Relaxed point defects in MgIn2Se4 (Fd-3m)

Each is one defect in a periodic cell, named by the atoms that it adds and removes. Nearby atoms may have rearranged, and its site needn't be the most stable one. Unless it was free, the lattice is the bulk crystal's, which may come from another functional.

In in place of one Mg atom (In17Mg7Se32, charge -1), relaxed in r2SCAN+rVV10:
56
Lattice="0 0 11.2872 0 -11.2872 0 11.2872 0 0" pbc="T T T"
In 5.549 -11.277 0.007
Se 5.771 -8.536 0.047
Se 0.072 -2.949 0.042
In 2.813 -2.729 0.007
Se 8.373 -11.234 0.051
Se 2.769 -5.552 0.052
Mg 7.053 -4.232 1.368
In 0.355 -8.819 2.467
Se 5.771 -11.239 2.75
Se 8.475 -8.574 2.714
Se 0.107 -5.652 2.715
Se 2.778 -2.946 2.75
In 5.77 -8.471 2.815
In 2.918 -5.685 2.783
In 0.005 -2.949 2.813
In 8.511 -0.096 2.781
Se 3.037 -8.417 2.867
Se 5.642 -5.715 2.902
Se 8.532 -2.82 2.9
Se 11.246 -0.215 2.862
Mg 4.24 -1.416 4.204
Mg 9.828 -7.007 4.278
Se 2.912 -5.739 5.546
Se 8.563 -0.089 5.545
Se 0.107 -8.572 5.632
In 2.916 -8.501 5.599
Se 5.641 -8.384 5.571
Se 11.209 -2.819 5.574
In 0.04 -0.096 5.596
Se 2.768 -11.233 5.732
In 5.632 -5.63 5.657
Se 8.37 -5.547 5.74
Se 5.714 -2.889 5.729
In 8.455 -2.809 5.654
Mg 7.054 -9.916 7.053
Mg 1.451 -4.23 7.057
Se 0.072 -11.244 8.336
In 0.007 -8.473 8.337
Se 2.779 -8.536 8.338
Se 5.714 -5.557 8.398
Se 8.38 -2.89 8.396
Se 8.533 -8.386 8.468
Se 11.209 -5.713 8.469
In 8.454 -5.632 8.479
In 5.633 -2.808 8.478
Se 2.9 -2.749 8.538
Se 5.572 -0.076 8.538
In 2.813 -11.279 8.554
Mg 4.239 -7.082 9.87
Mg 9.905 -1.416 9.869
Se 11.246 -8.423 11.07
In 8.512 -8.505 11.191
In 0.041 -5.689 11.192
Se 8.564 -5.741 11.198
Se 5.571 -2.747 11.209
Se 2.858 -0.039 11.245

In in place of one Mg atom (In33Mg15Se64, charge +1), relaxed in r2SCAN+rVV10:
112
Lattice="11.2872 -11.2872 0 11.2872 0 11.2872 0 -11.2872 11.2872" pbc="T T T"
Se 8.383 -8.54 2.747
Se 2.743 -2.898 2.746
In 5.635 -8.455 2.831
In 2.828 -5.647 2.831
Se 11.19 -11.379 2.916
Se 5.568 -5.715 2.898
Mg 9.871 -7.049 4.24
Mg 4.235 -1.413 4.239
In 8.463 -14.11 5.647
Se 11.207 -14.022 5.56
Se 8.549 -11.363 5.562
In 2.828 -8.455 5.639
Se 5.567 -8.388 5.57
Se 2.895 -5.715 5.571
In 5.642 -5.642 5.645
In 8.464 -2.819 5.645
In 11.289 -11.281 5.7
Se 14.029 -11.207 5.724
Se 11.364 -8.541 5.724
In 14.103 -8.467 5.699
Se 8.384 -5.562 5.723
Se 5.722 -2.899 5.724
Mg 12.693 -15.518 7.057
Mg 7.053 -9.875 7.056
Se 8.386 -14.184 8.391
Se 11.366 -11.204 8.415
Se 2.744 -8.539 8.386
Se 14.026 -8.543 8.414
Se 5.72 -5.563 8.388
Se 8.385 -2.898 8.388
In 8.464 -16.929 8.466
In 5.643 -14.108 8.467
In 16.93 -14.107 8.467
Se 14.183 -14.033 8.541
Se 16.855 -11.359 8.541
In 14.115 -11.292 8.472
In 11.278 -8.455 8.473
Se 8.539 -8.389 8.541
Se 11.212 -5.716 8.541
In 8.464 -5.641 8.467
Se 11.21 -17.015 8.554
Se 5.558 -11.362 8.552
Mg 9.87 -12.702 9.874
Mg 4.235 -7.049 9.876
Mg 15.523 -7.048 9.875
Mg 9.871 -1.413 9.876
Se 11.196 -19.661 11.198
Se 8.551 -17.016 11.213
Se 5.556 -14.021 11.212
Se 16.853 -14.032 11.213
Se 2.912 -11.375 11.195
Se 14.183 -11.361 11.213
Se 11.209 -8.387 11.212
Se 8.539 -5.716 11.215
In 11.29 -16.877 11.294
In 14.115 -14.1 11.28
In 5.696 -11.282 11.292
In 16.923 -11.292 11.281
In 8.47 -8.455 11.281
In 19.699 -8.468 11.294
In 11.278 -5.647 11.281
In 14.104 -2.872 11.292
Se 14.031 -16.847 11.366
Se 11.368 -14.161 11.37
Se 8.41 -11.203 11.369
Se 19.669 -11.209 11.366
Se 5.724 -8.541 11.366
Se 16.984 -8.545 11.37
Se 14.025 -5.588 11.369
Se 11.364 -2.9 11.366
In 12.698 -21.164 12.706
Mg 7.054 -15.518 12.696
Mg 18.339 -15.517 12.7
Mg 12.696 -9.873 12.699
Se 11.362 -16.849 14.035
Se 14.026 -14.157 14.029
Se 5.721 -11.208 14.033
Se 16.98 -11.204 14.03
Se 8.41 -8.543 14.03
Se 11.365 -5.589 14.03
In 14.103 -16.872 14.107
In 11.278 -14.1 14.118
In 8.469 -11.292 14.118
In 19.694 -11.281 14.107
In 5.696 -8.468 14.106
In 11.29 -2.874 14.106
Se 14.202 -19.656 14.201
Se 16.845 -17.013 14.187
Se 8.538 -14.034 14.185
Se 19.836 -14.023 14.188
Se 11.21 -11.361 14.187
Se 14.184 -8.387 14.187
Mg 15.524 -12.702 15.529
Mg 9.869 -7.047 15.529
Se 16.843 -19.673 16.847
Se 14.186 -17.014 16.848
In 16.931 -16.928 16.934
Se 11.21 -14.033 16.857
Se 8.538 -11.36 16.859
In 11.277 -11.292 16.926
Se 19.673 -16.852 17.01
Se 17.008 -14.185 17.011
Se 14.026 -11.203 16.984
Se 11.368 -8.544 16.987
Mg 18.34 -21.158 18.344
Mg 12.698 -15.517 18.343
Se 17.007 -16.852 19.678
In 14.104 -11.281 19.699
Se 11.362 -11.21 19.673
In 11.292 -8.469 19.703
Se 19.838 -19.675 19.841
Se 14.185 -14.022 19.84

Mg in place of one In atom (In31Mg17Se64, charge -1), relaxed in r2SCAN+rVV10:
112
Lattice="11.2872 -11.2872 0 11.2872 0 11.2872 0 -11.2872 11.2872" pbc="T T T"
Se 8.393 -8.539 2.747
Se 2.748 -2.894 2.749
In 11.283 -14.109 2.827
In 8.466 -11.292 2.827
In 5.648 -8.467 2.819
In 2.822 -5.641 2.82
Se 11.213 -11.362 2.892
Se 5.571 -5.718 2.894
Mg 9.896 -7.055 4.233
Mg 4.232 -1.391 4.235
Se 11.196 -14.031 5.562
Se 8.545 -11.38 5.562
In 11.286 -11.288 5.642
In 2.823 -8.467 5.646
Se 5.57 -8.392 5.567
Se 2.898 -5.719 5.568
In 5.643 -5.645 5.642
In 8.464 -2.824 5.638
Se 14.028 -11.196 5.721
Se 11.377 -8.546 5.722
Se 8.389 -5.571 5.716
Se 5.717 -2.899 5.717
Mg 12.678 -15.52 7.05
Mg 7.054 -9.899 7.051
Se 8.384 -14.192 8.38
Se 11.36 -11.214 8.392
Se 2.749 -8.539 8.391
Se 14.034 -8.54 8.409
Se 5.716 -5.571 8.389
Se 8.388 -2.898 8.388
In 11.285 -19.749 8.466
Se 11.201 -17.012 8.542
In 16.926 -14.109 8.465
Se 14.181 -14.037 8.536
Se 5.564 -11.379 8.542
Se 16.856 -11.365 8.54
In 2.828 -11.292 8.464
In 14.108 -11.284 8.457
In 11.29 -8.468 8.458
Se 8.538 -8.396 8.536
Se 11.208 -5.719 8.54
In 8.464 -5.649 8.464
Mg 9.863 -12.711 9.863
Mg 4.234 -7.057 9.897
Mg 15.546 -7.03 9.865
Mg 9.877 -1.411 9.879
Se 11.213 -19.682 11.212
Se 8.546 -17.013 11.196
Se 5.562 -14.031 11.195
Se 16.853 -14.033 11.208
Se 2.895 -11.365 11.211
Se 14.186 -11.367 11.206
Se 11.207 -8.391 11.207
Se 8.542 -5.721 11.208
In 8.467 -19.748 11.283
In 11.287 -16.932 11.285
In 2.827 -14.111 11.284
In 14.107 -14.115 11.287
In 5.643 -11.289 11.285
In 16.931 -11.288 11.285
In 8.459 -8.467 11.289
In 11.286 -5.645 11.286
Se 14.029 -16.851 11.373
Se 11.362 -14.182 11.358
Se 8.391 -11.213 11.359
Se 19.676 -11.209 11.365
Se 5.724 -8.547 11.378
Se 17.008 -8.543 11.363
Se 14.031 -5.57 11.364
Se 11.366 -2.899 11.365
Mg 12.71 -21.155 12.707
Mg 7.054 -15.522 12.674
Mg 18.315 -15.547 12.707
Mg 12.697 -9.88 12.693
Se 11.375 -16.853 14.028
Se 14.034 -14.164 14.029
Se 5.722 -11.201 14.029
Se 17.005 -11.211 14.031
Se 8.409 -8.542 14.031
Se 11.366 -5.571 14.032
In 14.153 -16.918 14.148
In 11.291 -14.116 14.105
In 8.459 -11.286 14.107
Se 14.188 -19.673 14.19
In 16.943 -19.711 14.155
Se 16.866 -16.997 14.215
Se 8.539 -14.039 14.18
Se 19.826 -14.036 14.162
Se 11.209 -11.366 14.183
Se 14.186 -8.392 14.183
Mg 15.545 -12.711 15.543
Mg 9.865 -7.032 15.545
In 14.151 -19.707 16.944
Se 16.867 -19.645 16.867
Se 14.217 -16.993 16.863
Mg 16.929 -16.933 16.93
In 19.708 -14.155 16.913
Se 11.206 -14.034 16.853
Se 8.542 -11.369 16.855
In 11.287 -11.288 16.929
Se 19.643 -16.871 16.993
Se 16.993 -14.221 16.993
Se 14.032 -11.209 17.003
Se 11.368 -8.543 17.005
Mg 18.317 -21.153 18.315
Mg 12.708 -15.546 18.314
Se 16.997 -16.87 19.643
In 19.712 -16.947 19.706
In 16.916 -14.157 19.706
Se 11.366 -11.212 19.676
Se 19.828 -19.7 19.828
Se 14.163 -14.036 19.829
